Relaxed structures from a DFT study of Cl substituting for Si at the coincidence interface of tetragonal MoSi2(110) with N-terminated TiN(111)

They can include metastable forms and reference structures, such as a clean host or a free molecule. Learned potentials proposed many of the starting structures, and made any amorphous part.

A slab (Mo26N36Si52Ti27, net moment 0.2 μB), relaxed in r2SCAN with the first 30 atoms held:
141
Lattice="9.0347 0 0 4.4959 7.8367 0 0 0 35.65" pbc="T T F"
Ti 1.481 0.875 12.351
Ti 4.508 0.895 12.445
Ti 7.517 0.874 12.396
Ti 2.994 3.488 12.399
Ti 5.972 3.499 12.375
Ti 9.009 3.476 12.351
Ti 4.486 6.066 12.375
Ti 10.533 6.091 12.445
Ti 7.482 6.087 12.453
N 2.892 0.066 13.424
N 4.514 2.606 13.414
N 9.011 5.101 13.424
N 6.029 5.245 13.409
N 12.02 5.245 13.414
N 6.098 0.053 13.511
N 10.524 2.616 13.512
N 0.005 0.003 13.567
N 7.52 2.629 13.567
Mo 9.047 1.76 15.047
Si 2.433 0.372 15.161
Si 6.674 0.386 15.235
Si 2.192 3.023 15.203
Si 6.799 3.035 15.232
Si 9.047 4.551 15.161
Si 4.495 7.013 15.232
Mo 4.515 1.828 15.449
Mo 11.346 5.633 15.449
Mo 6.718 5.645 15.455
Si 4.536 4.381 15.595
Si 8.975 6.952 15.67
N 2.998 0.001 6.501
N 6.01 0.002 6.505
N 9.02 0.001 6.502
N 4.497 2.613 6.504
N 7.507 2.613 6.502
N 10.519 2.613 6.5
N 5.995 5.226 6.502
N 9.007 5.226 6.501
N 12.018 5.226 6.504
Ti 2.991 1.741 7.242
Ti 6 1.741 7.247
Ti 9.013 1.741 7.234
Ti 4.49 4.354 7.247
Ti 7.501 4.354 7.242
Ti 10.512 4.355 7.242
Ti 5.988 6.966 7.242
Ti 8.999 6.966 7.247
Ti 12.01 6.965 7.247
N 1.497 0.873 8.787
N 4.506 0.868 8.789
N 7.514 0.873 8.792
N 2.989 3.485 8.783
N 6.004 3.486 8.78
N 9.016 3.49 8.787
N 4.491 6.099 8.78
N 7.51 6.104 8.783
N 10.509 6.103 8.789
Ti 3.012 0.008 9.9
Ti 6.017 0.006 9.92
Ti 9.022 0 9.893
Ti 4.508 2.617 9.91
Ti 7.507 2.615 9.893
Ti 10.534 2.622 9.878
Ti 6.01 5.234 9.899
Ti 9.019 5.235 9.899
Ti 12.027 5.234 9.91
N 2.994 1.747 11.124
N 6.013 1.745 11.139
N 9.014 1.742 11.129
N 7.512 4.358 11.121
N 10.519 4.354 11.124
N 5.997 6.973 11.121
N 12.019 6.974 11.139
N 4.494 4.357 11.151
N 9.01 6.972 11.155
Si 10.125 2.385 17.497
Si 3.378 1.128 17.614
Si 7.935 1.116 17.556
Si 5.642 2.395 17.616
Mo 7.9 3.697 17.592
Si 10.174 4.995 17.613
Si 12.4 6.328 17.615
Mo 5.618 7.639 17.593
Mo 3.365 3.703 17.668
Si 5.655 5.029 17.668
Si 7.861 6.307 17.708
Mo 10.165 7.641 17.66
Si 2.24 0.444 19.869
Si 6.775 0.445 19.887
Mo 4.517 1.745 19.894
Mo 9.034 1.753 19.871
Si 2.258 3.061 19.882
Si 6.789 3.063 19.857
Si 4.483 4.349 19.886
Si 9.013 4.347 19.865
Mo 6.76 5.668 19.896
Mo 11.277 5.677 19.892
Si 4.518 6.992 19.861
Si 9.037 6.987 19.895
Si 3.395 1.105 22.144
Si 7.922 1.107 22.118
Si 5.628 2.402 22.144
Si 10.152 2.395 22.14
Mo 3.381 3.709 22.147
Mo 7.894 3.709 22.142
Si 10.166 5.024 22.131
Si 12.404 6.317 22.137
Mo 10.145 7.632 22.149
Si 5.641 5.022 22.165
Si 7.872 6.316 22.157
Mo 5.63 7.629 22.15
Si 6.771 0.442 24.376
Mo 4.499 1.766 24.412
Mo 9.037 1.751 24.399
Si 2.27 3.073 24.413
Si 6.765 3.065 24.407
Si 8.998 4.348 24.376
Mo 6.761 5.66 24.436
Mo 11.293 5.661 24.389
Si 4.539 6.992 24.414
Si 9.028 6.986 24.394
Si 2.259 0.433 24.467
Si 4.494 4.365 24.461
Si 10.047 5.129 26.51
Mo 10.199 7.631 26.53
Si 7.847 1.079 26.617
Si 5.614 2.425 26.648
Si 10.197 2.366 26.56
Mo 7.925 3.705 26.637
Si 12.464 6.344 26.608
Si 3.543 1.045 26.741
Mo 3.307 3.778 26.718
Si 7.896 6.41 26.69
Mo 5.651 7.632 26.671
Si 5.614 4.975 26.844
Mo 9.728 3.827 28.55
Si 7.165 5.318 28.647
Si 11.033 5.951 28.572
Si 8.925 1.275 28.686
Mo 2.273 1.725 28.673
Si 3.198 3.935 29.243

A slab (ClMo26N36Si51Ti27, net moment 0.6 μB), relaxed in r2SCAN with the first 30 atoms held:
141
Lattice="9.0347 0 0 4.4959 7.8367 0 0 0 35.65" pbc="T T F"
Ti 1.481 0.875 12.351
Ti 4.508 0.895 12.445
Ti 7.517 0.874 12.396
Ti 2.994 3.488 12.399
Ti 5.972 3.499 12.375
Ti 9.009 3.476 12.351
Ti 4.486 6.066 12.375
Ti 10.533 6.091 12.445
Ti 7.482 6.087 12.453
N 2.892 0.066 13.424
N 4.514 2.606 13.414
N 9.011 5.101 13.424
N 6.029 5.245 13.409
N 12.02 5.245 13.414
N 6.098 0.053 13.511
N 10.524 2.616 13.512
N 0.005 0.003 13.567
N 7.52 2.629 13.567
Mo 9.047 1.76 15.047
Si 2.433 0.372 15.161
Si 6.674 0.386 15.235
Si 2.192 3.023 15.203
Si 6.799 3.035 15.232
Si 9.047 4.551 15.161
Si 4.495 7.013 15.232
Mo 4.515 1.828 15.449
Mo 11.346 5.633 15.449
Mo 6.718 5.645 15.455
Si 4.536 4.381 15.595
Si 8.975 6.952 15.67
N 2.998 0.001 6.501
N 6.01 0.002 6.505
N 9.02 0.001 6.502
N 4.497 2.613 6.504
N 7.507 2.613 6.502
N 10.519 2.613 6.5
N 5.995 5.226 6.502
N 9.007 5.226 6.501
N 12.018 5.227 6.504
Ti 2.991 1.741 7.241
Ti 6 1.741 7.247
Ti 9.014 1.741 7.234
Ti 4.49 4.354 7.247
Ti 7.501 4.354 7.242
Ti 10.512 4.355 7.242
Ti 5.989 6.966 7.242
Ti 9 6.966 7.247
Ti 12.01 6.965 7.247
N 1.497 0.873 8.787
N 4.506 0.868 8.789
N 7.514 0.873 8.792
N 2.989 3.485 8.782
N 6.004 3.486 8.78
N 9.016 3.49 8.787
N 4.491 6.099 8.78
N 7.51 6.104 8.783
N 10.509 6.103 8.789
Ti 3.012 0.008 9.9
Ti 6.017 0.006 9.92
Ti 9.022 0 9.893
Ti 4.508 2.617 9.909
Ti 7.507 2.615 9.893
Ti 10.534 2.622 9.878
Ti 6.01 5.234 9.899
Ti 9.019 5.235 9.9
Ti 12.027 5.234 9.909
N 2.994 1.748 11.124
N 6.013 1.745 11.138
N 9.014 1.742 11.129
N 7.511 4.358 11.121
N 10.519 4.354 11.124
N 5.997 6.973 11.121
N 12.019 6.974 11.138
N 4.494 4.357 11.15
N 9.01 6.972 11.154
Si 10.125 2.385 17.499
Si 3.379 1.129 17.615
Si 7.934 1.116 17.561
Si 5.643 2.397 17.616
Mo 7.9 3.699 17.589
Si 10.173 4.995 17.616
Si 12.4 6.328 17.616
Mo 5.618 7.639 17.588
Mo 3.365 3.702 17.665
Si 5.654 5.028 17.668
Si 7.863 6.308 17.709
Mo 10.166 7.642 17.657
Si 2.24 0.447 19.864
Si 6.777 0.446 19.891
Mo 4.519 1.746 19.887
Mo 9.033 1.753 19.866
Si 2.255 3.06 19.885
Si 6.789 3.062 19.861
Si 4.482 4.349 19.887
Si 9.014 4.346 19.871
Mo 6.76 5.669 19.89
Mo 11.275 5.676 19.887
Si 4.514 6.991 19.86
Si 9.041 6.99 19.901
Si 3.4 1.112 22.13
Si 7.911 1.106 22.128
Mo 3.379 3.711 22.137
Mo 7.89 3.717 22.139
Si 10.165 5.02 22.136
Si 7.879 6.318 22.143
Si 12.401 6.316 22.143
Mo 5.63 7.624 22.132
Si 5.642 2.404 22.152
Si 10.145 2.4 22.161
Si 5.637 5.018 22.151
Mo 10.154 7.633 22.153
Mo 9.043 1.78 24.348
Si 2.258 0.448 24.387
Mo 4.517 1.762 24.388
Si 2.254 3.056 24.438
Si 4.493 4.359 24.44
Si 8.986 4.354 24.403
Mo 6.747 5.659 24.395
Mo 11.281 5.656 24.405
Si 4.508 7.019 24.39
Si 9.06 6.992 24.383
Si 6.804 0.456 24.504
Si 6.788 3.058 24.47
Si 10.136 5.006 26.542
Si 7.869 6.392 26.501
Si 3.535 1.069 26.572
Si 5.688 2.347 26.641
Si 10.013 2.281 26.568
Si 12.47 6.403 26.557
Mo 5.732 7.608 26.579
Mo 3.331 3.704 26.692
Mo 7.848 3.85 26.728
Mo 10.13 7.565 26.656
Si 5.559 4.996 26.79
Mo 2.273 1.448 28.532
Mo 9.914 3.586 28.601
Si 8.985 5.996 28.591
Si 11.459 5.688 28.656
Si 6.534 6.351 28.659
Cl 7.681 2.845 29.132
Si 3.364 3.611 29.281

A slab (Mo26N36Si52Ti27, net moment 0.7 μB), relaxed in r2SCAN with the first 30 atoms held:
141
Lattice="9.0347 0 0 4.4959 7.8367 0 0 0 35.65" pbc="T T F"
Ti 1.481 0.875 12.351
Ti 4.508 0.895 12.445
Ti 7.517 0.874 12.396
Ti 2.994 3.488 12.399
Ti 5.972 3.499 12.375
Ti 9.009 3.476 12.351
Ti 4.486 6.066 12.375
Ti 10.533 6.091 12.445
Ti 7.482 6.087 12.453
N 2.892 0.066 13.424
N 4.514 2.606 13.414
N 9.011 5.101 13.424
N 6.029 5.245 13.409
N 12.02 5.245 13.414
N 6.098 0.053 13.511
N 10.524 2.616 13.512
N 0.005 0.003 13.567
N 7.52 2.629 13.567
Mo 9.047 1.76 15.047
Si 2.433 0.372 15.161
Si 6.674 0.386 15.235
Si 2.192 3.023 15.203
Si 6.799 3.035 15.232
Si 9.047 4.551 15.161
Si 4.495 7.013 15.232
Mo 4.515 1.828 15.449
Mo 11.346 5.633 15.449
Mo 6.718 5.645 15.455
Si 4.536 4.381 15.595
Si 8.975 6.952 15.67
N 2.998 0.001 6.501
N 6.01 0.002 6.505
N 9.02 0.001 6.502
N 4.497 2.613 6.504
N 7.507 2.613 6.502
N 10.519 2.613 6.5
N 5.995 5.226 6.502
N 9.007 5.226 6.501
N 12.018 5.227 6.504
Ti 2.991 1.741 7.241
Ti 6 1.741 7.247
Ti 9.014 1.741 7.234
Ti 4.49 4.354 7.247
Ti 7.501 4.354 7.242
Ti 10.512 4.355 7.241
Ti 5.988 6.966 7.242
Ti 9 6.966 7.247
Ti 12.01 6.965 7.247
N 1.497 0.873 8.787
N 4.506 0.868 8.789
N 7.514 0.873 8.792
N 2.989 3.485 8.782
N 6.004 3.487 8.78
N 9.016 3.49 8.787
N 4.491 6.099 8.78
N 7.51 6.103 8.783
N 10.509 6.103 8.789
Ti 3.012 0.008 9.9
Ti 6.017 0.006 9.921
Ti 9.022 0 9.893
Ti 4.508 2.616 9.909
Ti 7.507 2.615 9.893
Ti 10.534 2.622 9.878
Ti 6.01 5.234 9.898
Ti 9.019 5.235 9.9
Ti 12.026 5.234 9.909
N 2.994 1.748 11.124
N 6.013 1.745 11.138
N 9.014 1.741 11.128
N 7.511 4.358 11.121
N 10.52 4.354 11.124
N 5.997 6.973 11.121
N 12.019 6.974 11.138
N 4.494 4.357 11.15
N 9.01 6.972 11.154
Si 10.126 2.386 17.503
Si 3.378 1.129 17.617
Si 7.933 1.116 17.563
Si 5.643 2.397 17.617
Mo 7.9 3.7 17.584
Si 10.173 4.995 17.616
Si 12.401 6.33 17.617
Mo 5.619 7.639 17.584
Mo 3.364 3.703 17.662
Si 5.654 5.029 17.669
Si 7.864 6.309 17.711
Mo 10.166 7.643 17.654
Si 2.242 0.449 19.871
Si 6.775 0.447 19.896
Mo 4.518 1.747 19.884
Mo 9.033 1.754 19.859
Si 2.255 3.061 19.884
Si 6.787 3.063 19.857
Si 9.014 4.35 19.87
Si 4.484 4.352 19.888
Mo 6.76 5.672 19.886
Mo 11.276 5.678 19.881
Si 4.514 6.993 19.861
Si 9.039 6.992 19.904
Si 7.912 1.108 22.133
Si 5.639 2.403 22.148
Mo 3.382 3.714 22.129
Mo 7.891 3.714 22.12
Si 10.167 5.026 22.133
Si 12.401 6.323 22.143
Mo 5.629 7.63 22.128
Si 3.4 1.112 22.153
Si 10.15 2.4 22.159
Si 5.641 5.022 22.158
Si 7.878 6.323 22.15
Mo 10.152 7.635 22.15
Mo 9.048 1.78 24.345
Si 8.992 4.368 24.347
Si 2.263 0.433 24.42
Mo 4.508 1.767 24.395
Si 6.77 3.034 24.439
Si 2.253 3.061 24.441
Si 4.492 4.357 24.425
Mo 6.761 5.674 24.384
Mo 11.281 5.656 24.391
Si 4.504 7.017 24.399
Si 9.051 6.998 24.425
Si 6.795 0.457 24.501
Si 10.045 5.038 26.523
Si 3.54 1.072 26.619
Si 10.052 2.255 26.589
Mo 7.855 3.793 26.589
Si 12.472 6.34 26.579
Mo 5.682 7.562 26.607
Mo 10.189 7.59 26.646
Mo 3.329 3.75 26.688
Si 5.592 4.998 26.656
Si 7.895 6.354 26.7
Si 5.684 2.402 26.768
Mo 2.371 1.63 28.64
Mo 9.806 3.588 28.629
Si 11.015 5.825 28.561
Si 7.421 2.728 28.91
Si 7.813 5.079 28.922
Si 6.526 6.976 28.857
Si 3.341 3.889 29.214

A slab (ClMo26N36Si51Ti27, net moment 0.8 μB), relaxed in r2SCAN with the first 30 atoms held:
141
Lattice="9.0347 0 0 4.4959 7.8367 0 0 0 35.65" pbc="T T F"
Ti 1.481 0.875 12.351
Ti 4.508 0.895 12.445
Ti 7.517 0.874 12.396
Ti 2.994 3.488 12.399
Ti 5.972 3.499 12.375
Ti 9.009 3.476 12.351
Ti 4.486 6.066 12.375
Ti 10.533 6.091 12.445
Ti 7.482 6.087 12.453
N 2.892 0.066 13.424
N 4.514 2.606 13.414
N 9.011 5.101 13.424
N 6.029 5.245 13.409
N 12.02 5.245 13.414
N 6.098 0.053 13.511
N 10.524 2.616 13.512
N 0.005 0.003 13.567
N 7.52 2.629 13.567
Mo 9.047 1.76 15.047
Si 2.433 0.372 15.161
Si 6.674 0.386 15.235
Si 2.192 3.023 15.203
Si 6.799 3.035 15.232
Si 9.047 4.551 15.161
Si 4.495 7.013 15.232
Mo 4.515 1.828 15.449
Mo 11.346 5.633 15.449
Mo 6.718 5.645 15.455
Si 4.536 4.381 15.595
Si 8.975 6.952 15.67
Cl 6.012 0.004 4.74
N 6.012 0.003 6.446
N 4.508 2.612 6.509
N 7.495 2.612 6.507
N 10.519 2.613 6.501
N 5.996 5.227 6.498
N 9.002 5.237 6.506
N 12.023 5.237 6.509
N 7.501 7.829 6.506
N 13.509 7.828 6.507
Ti 9.013 1.741 7.245
Ti 2.99 1.741 7.254
Ti 5.999 1.822 7.32
Ti 4.497 4.358 7.263
Ti 7.496 4.358 7.259
Ti 10.512 4.353 7.254
Ti 8.932 6.927 7.317
Ti 12.08 6.923 7.321
Ti 5.989 6.959 7.259
N 1.497 0.875 8.778
N 4.515 0.862 8.774
N 7.504 0.867 8.777
N 2.988 3.484 8.774
N 6.003 3.482 8.753
N 9.018 3.49 8.778
N 4.487 6.1 8.753
N 7.513 6.105 8.756
N 10.508 6.114 8.774
Ti 3.01 0.015 9.919
Ti 6.017 0.006 9.919
Ti 9.022 0.013 9.915
Ti 4.5 2.615 9.926
Ti 7.519 2.609 9.915
Ti 10.53 2.62 9.882
Ti 6.007 5.232 9.909
Ti 9.024 5.23 9.919
Ti 12.021 5.228 9.926
N 2.994 1.747 11.127
N 6.012 1.745 11.14
N 9.014 1.742 11.131
N 7.51 4.359 11.121
N 10.519 4.354 11.127
N 5.997 6.971 11.121
N 12.02 6.973 11.14
N 4.495 4.357 11.152
N 9.008 6.971 11.155
Si 10.126 2.387 17.501
Si 3.377 1.13 17.616
Si 7.933 1.117 17.561
Si 5.643 2.398 17.617
Mo 7.9 3.7 17.584
Si 10.173 4.995 17.616
Si 12.401 6.33 17.617
Mo 5.619 7.64 17.584
Mo 3.365 3.704 17.664
Si 5.653 5.03 17.67
Si 7.864 6.31 17.711
Mo 10.166 7.643 17.655
Si 2.241 0.449 19.869
Si 6.775 0.448 19.893
Mo 4.518 1.747 19.884
Mo 9.033 1.755 19.86
Si 2.255 3.062 19.885
Si 6.787 3.065 19.859
Si 4.484 4.353 19.89
Si 9.014 4.351 19.869
Mo 6.76 5.672 19.888
Mo 11.275 5.679 19.882
Si 4.514 6.994 19.86
Si 9.037 6.991 19.904
Si 3.397 1.112 22.142
Si 7.912 1.108 22.126
Si 5.637 2.405 22.149
Mo 3.384 3.716 22.13
Mo 7.891 3.717 22.125
Si 10.165 5.026 22.133
Si 12.402 6.322 22.139
Mo 5.63 7.629 22.127
Mo 10.148 7.636 22.149
Si 10.15 2.402 22.157
Si 5.642 5.024 22.167
Si 7.875 6.322 22.16
Mo 9.046 1.774 24.335
Si 2.264 0.437 24.42
Mo 4.505 1.769 24.392
Si 6.778 3.041 24.431
Si 2.256 3.062 24.435
Si 4.504 4.367 24.447
Si 8.988 4.36 24.371
Mo 6.762 5.671 24.41
Mo 11.283 5.656 24.383
Si 4.506 7.017 24.394
Si 9.048 6.997 24.424
Si 6.799 0.458 24.472
Si 10.067 5.091 26.504
Si 3.544 1.06 26.645
Si 10.059 2.25 26.568
Mo 7.899 3.772 26.622
Si 12.49 6.309 26.559
Mo 5.672 7.579 26.59
Mo 10.226 7.615 26.62
Si 5.649 2.414 26.654
Mo 3.328 3.743 26.688
Si 7.903 6.366 26.738
Si 5.618 5.004 26.813
Mo 9.81 3.693 28.544
Mo 2.314 1.68 28.635
Si 11.005 5.912 28.584
Si 6.55 6.959 28.834
Si 7.702 4.985 28.894
Si 3.254 3.965 29.213

A slab (ClMo26N36Si51Ti27, net moment 0.4 μB), relaxed in r2SCAN with the first 30 atoms held:
141
Lattice="9.0347 0 0 4.4959 7.8367 0 0 0 35.65" pbc="T T F"
Ti 1.481 0.875 12.351
Ti 4.508 0.895 12.445
Ti 7.517 0.874 12.396
Ti 2.994 3.488 12.399
Ti 5.972 3.499 12.375
Ti 9.009 3.476 12.351
Ti 4.486 6.066 12.375
Ti 10.533 6.091 12.445
Ti 7.482 6.087 12.453
N 2.892 0.066 13.424
N 4.514 2.606 13.414
N 9.011 5.101 13.424
N 6.029 5.245 13.409
N 12.02 5.245 13.414
N 6.098 0.053 13.511
N 10.524 2.616 13.512
N 0.005 0.003 13.567
N 7.52 2.629 13.567
Mo 9.047 1.76 15.047
Si 2.433 0.372 15.161
Si 6.674 0.386 15.235
Si 2.192 3.023 15.203
Si 6.799 3.035 15.232
Si 9.047 4.551 15.161
Si 4.495 7.013 15.232
Mo 4.515 1.828 15.449
Mo 11.346 5.633 15.449
Mo 6.718 5.645 15.455
Si 4.536 4.381 15.595
Si 8.975 6.952 15.67
N 2.998 0.001 6.501
N 6.01 0.002 6.505
N 9.02 0.001 6.502
N 4.497 2.613 6.504
N 7.507 2.613 6.502
N 10.519 2.613 6.5
N 5.995 5.226 6.502
N 9.007 5.226 6.501
N 12.018 5.227 6.504
Ti 2.991 1.741 7.242
Ti 6 1.741 7.247
Ti 9.014 1.741 7.234
Ti 4.49 4.354 7.247
Ti 7.501 4.354 7.242
Ti 10.512 4.355 7.242
Ti 5.988 6.966 7.242
Ti 9 6.966 7.247
Ti 12.01 6.965 7.247
N 1.497 0.873 8.787
N 4.506 0.868 8.789
N 7.514 0.873 8.792
N 2.989 3.485 8.783
N 6.004 3.486 8.78
N 9.016 3.49 8.787
N 4.491 6.099 8.78
N 7.51 6.103 8.783
N 10.509 6.103 8.789
Ti 3.012 0.008 9.9
Ti 6.017 0.006 9.921
Ti 9.022 0 9.893
Ti 4.508 2.617 9.909
Ti 7.507 2.615 9.893
Ti 10.534 2.622 9.878
Ti 6.01 5.234 9.898
Ti 9.019 5.235 9.9
Ti 12.027 5.234 9.909
N 2.994 1.748 11.124
N 6.013 1.745 11.138
N 9.014 1.741 11.129
N 7.511 4.358 11.121
N 10.519 4.354 11.124
N 5.997 6.973 11.121
N 12.019 6.974 11.138
N 4.494 4.357 11.15
N 9.01 6.972 11.154
Si 10.125 2.385 17.501
Si 3.378 1.129 17.615
Si 7.935 1.116 17.559
Si 5.642 2.396 17.617
Mo 7.9 3.699 17.588
Si 10.174 4.995 17.615
Si 12.4 6.328 17.617
Mo 5.618 7.638 17.588
Mo 3.364 3.702 17.665
Si 5.653 5.028 17.669
Si 7.862 6.307 17.709
Mo 10.166 7.642 17.657
Si 2.24 0.445 19.87
Si 6.777 0.446 19.892
Mo 4.518 1.746 19.888
Mo 9.035 1.754 19.867
Si 2.256 3.061 19.884
Si 6.792 3.064 19.857
Si 4.481 4.349 19.889
Si 9.015 4.348 19.871
Mo 6.759 5.668 19.89
Mo 11.276 5.676 19.888
Si 4.516 6.993 19.858
Si 9.038 6.989 19.895
Si 3.394 1.109 22.144
Si 7.928 1.113 22.138
Si 5.633 2.402 22.133
Mo 3.375 3.71 22.149
Mo 7.898 3.712 22.136
Si 10.165 5.02 22.144
Si 7.873 6.315 22.145
Si 12.4 6.316 22.132
Mo 5.628 7.629 22.137
Mo 10.149 7.631 22.142
Si 10.152 2.4 22.152
Si 5.638 5.018 22.16
Si 2.242 0.438 24.423
Si 6.791 0.455 24.377
Mo 4.509 1.769 24.393
Mo 9.042 1.759 24.405
Si 6.773 3.064 24.406
Si 4.48 4.354 24.444
Si 9 4.352 24.416
Mo 6.752 5.661 24.393
Mo 11.285 5.666 24.404
Si 4.51 6.979 24.404
Si 9.031 6.982 24.381
Si 2.256 3.061 24.493
Mo 10.164 7.645 26.549
Si 3.495 1.025 26.599
Si 5.641 2.412 26.638
Mo 7.877 3.725 26.617
Si 10.142 5.076 26.59
Si 12.419 6.335 26.644
Mo 5.639 7.594 26.613
Si 7.885 1.087 26.653
Mo 3.379 3.729 26.729
Si 5.63 5.026 26.681
Si 7.908 6.326 26.677
Si 9.982 2.279 26.881
Si 10.04 6.39 28.639
Mo 2.546 1.63 28.658
Mo 10.108 3.965 28.733
Si 7.851 5.013 28.774
Si 6.685 6.998 28.776
Cl 3.503 3.774 29.36

A slab (ClMo26N36Si51Ti27, net moment 0.8 μB), relaxed in r2SCAN with the first 30 atoms held:
141
Lattice="9.0347 0 0 4.4959 7.8367 0 0 0 35.65" pbc="T T F"
Ti 1.481 0.875 12.351
Ti 4.508 0.895 12.445
Ti 7.517 0.874 12.396
Ti 2.994 3.488 12.399
Ti 5.972 3.499 12.375
Ti 9.009 3.476 12.351
Ti 4.486 6.066 12.375
Ti 10.533 6.091 12.445
Ti 7.482 6.087 12.453
N 2.892 0.066 13.424
N 4.514 2.606 13.414
N 9.011 5.101 13.424
N 6.029 5.245 13.409
N 12.02 5.245 13.414
N 6.098 0.053 13.511
N 10.524 2.616 13.512
N 0.005 0.003 13.567
N 7.52 2.629 13.567
Mo 9.047 1.76 15.047
Si 2.433 0.372 15.161
Si 6.674 0.386 15.235
Si 2.192 3.023 15.203
Si 6.799 3.035 15.232
Si 9.047 4.551 15.161
Si 4.495 7.013 15.232
Mo 4.515 1.828 15.449
Mo 11.346 5.633 15.449
Mo 6.718 5.645 15.455
Si 4.536 4.381 15.595
Si 8.975 6.952 15.67
Cl 9.011 1.74 3.468
Ti 9.013 1.741 5.668
N 7.495 2.621 6.391
N 10.532 2.621 6.387
N 13.517 7.823 6.391
N 3.002 0 6.511
N 6.009 0.001 6.515
N 4.498 2.6 6.525
N 6.007 5.233 6.523
N 9.008 5.23 6.511
N 12.007 5.233 6.525
Ti 2.953 1.746 7.223
Ti 6.041 1.746 7.23
Ti 7.518 4.319 7.224
Ti 10.497 4.319 7.223
Ti 5.966 6.998 7.224
Ti 12.034 6.997 7.23
Ti 4.491 4.354 7.251
Ti 9.001 6.967 7.28
N 1.554 0.841 8.842
N 7.46 0.842 8.849
N 4.508 0.859 8.807
N 2.971 3.474 8.76
N 6.024 3.476 8.759
N 9.017 3.555 8.842
N 4.491 6.121 8.759
N 7.52 6.109 8.803
N 10.502 6.109 8.807
Ti 9.023 0.032 9.823
Ti 7.536 2.6 9.823
Ti 10.507 2.606 9.809
Ti 3.011 0.009 9.905
Ti 6.017 0.006 9.927
Ti 4.508 2.6 9.909
Ti 6.024 5.242 9.897
Ti 9.02 5.234 9.905
Ti 12.013 5.243 9.909
N 9.014 1.742 11.11
N 2.995 1.756 11.124
N 6.013 1.752 11.139
N 4.495 4.357 11.14
N 7.505 4.355 11.122
N 10.527 4.35 11.124
N 5.991 6.969 11.122
N 12.026 6.97 11.139
N 9.012 6.973 11.187
Si 10.126 2.385 17.501
Si 3.378 1.128 17.616
Si 7.934 1.116 17.561
Si 5.643 2.397 17.617
Mo 7.901 3.698 17.586
Si 10.173 4.994 17.615
Si 12.401 6.328 17.617
Mo 5.619 7.639 17.586
Mo 3.365 3.702 17.663
Si 5.654 5.029 17.669
Si 7.863 6.308 17.711
Mo 10.166 7.642 17.655
Si 2.242 0.446 19.869
Si 6.775 0.445 19.894
Mo 4.518 1.745 19.884
Mo 9.034 1.752 19.861
Si 2.256 3.06 19.885
Si 6.788 3.062 19.859
Si 9.014 4.348 19.869
Si 4.485 4.35 19.889
Mo 6.761 5.669 19.889
Mo 11.276 5.676 19.882
Si 4.515 6.991 19.86
Si 9.038 6.989 19.904
Si 3.398 1.108 22.142
Si 7.913 1.104 22.126
Si 5.638 2.401 22.149
Mo 3.385 3.712 22.13
Mo 7.893 3.713 22.125
Si 10.166 5.022 22.133
Si 12.404 6.318 22.139
Mo 5.631 7.625 22.127
Mo 10.15 7.632 22.149
Si 10.152 2.398 22.157
Si 5.644 5.021 22.167
Si 7.876 6.318 22.16
Mo 9.047 1.77 24.335
Si 2.265 0.432 24.42
Mo 4.506 1.764 24.392
Si 6.779 3.035 24.431
Si 2.258 3.057 24.434
Si 4.505 4.362 24.447
Si 8.99 4.356 24.371
Mo 6.763 5.666 24.41
Mo 11.285 5.651 24.383
Si 4.508 7.013 24.394
Si 9.05 6.993 24.424
Si 6.8 0.453 24.471
Si 10.069 5.086 26.504
Si 3.546 1.055 26.646
Si 10.062 2.244 26.567
Mo 7.901 3.765 26.622
Si 12.492 6.303 26.561
Mo 5.674 7.574 26.59
Mo 10.228 7.609 26.62
Si 5.652 2.408 26.654
Mo 3.33 3.737 26.688
Si 7.904 6.361 26.739
Si 5.62 4.998 26.814
Mo 9.812 3.686 28.543
Mo 2.315 1.674 28.635
Si 11.007 5.905 28.584
Si 6.55 6.952 28.834
Si 7.701 4.978 28.893
Si 3.255 3.958 29.213
